Relaxed crystal structures

CaAlSiN3 (Cc), relaxed in r2SCAN:
{"group": "Cc", "cell": {"a": 9.849, "b": 5.648, "c": 5.041, "beta": 90.12}, "sites": [["Ca", "4a", 0, 0.3127, 0.49], ["Si", "4a", 0.1722, 0.157, 0.0175], ["Al", "4a", 0.8235, 0.1593, 0.0225], ["N", "4a", 0.2079, 0.1157, 0.3593], ["N", "4a", 0.7836, 0.1396, 0.3854], ["N", "4a", 0.0051, 0.2465, 0.9829]]}

SrCaSi2N4 (I-4), relaxed in r2SCAN:
{"group": "I-4", "cell": {"a": 5.326, "c": 7.101}, "sites": [["Si", "2a", 0, 0, 0], ["Si", "2c", 0, 0.5, 0.25], ["Ca", "2b", 0, 0, 0.5], ["Sr", "2d", 0, 0.5, 0.75], ["N", "8g", 0.1344, 0.2553, 0.1203]]}

Ca2SiO4 (Fddd), relaxed in r2SCAN:
{"group": "Fddd", "origin": 2, "cell": {"a": 6.139, "b": 12.18, "c": 9.81}, "sites": [["Si", "8a", 0.125, 0.125, 0.125], ["Ca", "16g", 0.125, 0.125, 0.4373], ["O", "32h", 0.9689, 0.055, 0.2291]]}

Ca3Si2P2N8 (P-4), relaxed in r2SCAN:
{"group": "P-4", "cell": {"a": 5.089, "c": 7.096}, "sites": [["Si", "1a", 0, 0, 0], ["Si", "1d", 0.5, 0.5, 0.5], ["P", "2g", 0, 0.5, 0.2511], ["Ca", "1b", 0, 0, 0.5], ["Ca", "2g", 0, 0.5, 0.8074], ["N", "4h", 0.1242, 0.2599, 0.1266], ["N", "4h", 0.6369, 0.7616, 0.6236]]}

CaSiN2 (P212121), relaxed in PBEsol:
{"group": "P2_12_12_1", "cell": {"a": 5.21, "b": 5.227, "c": 6.949}, "sites": [["Ca", "4a", 0.0321, 0.2485, 0.1252], ["Si", "4a", 0.0006, 0.7668, 0.8752], ["N", "4a", 0.148, 0.037, 0.771], ["N", "4a", 0.2365, 0.3965, 0.4757]]}
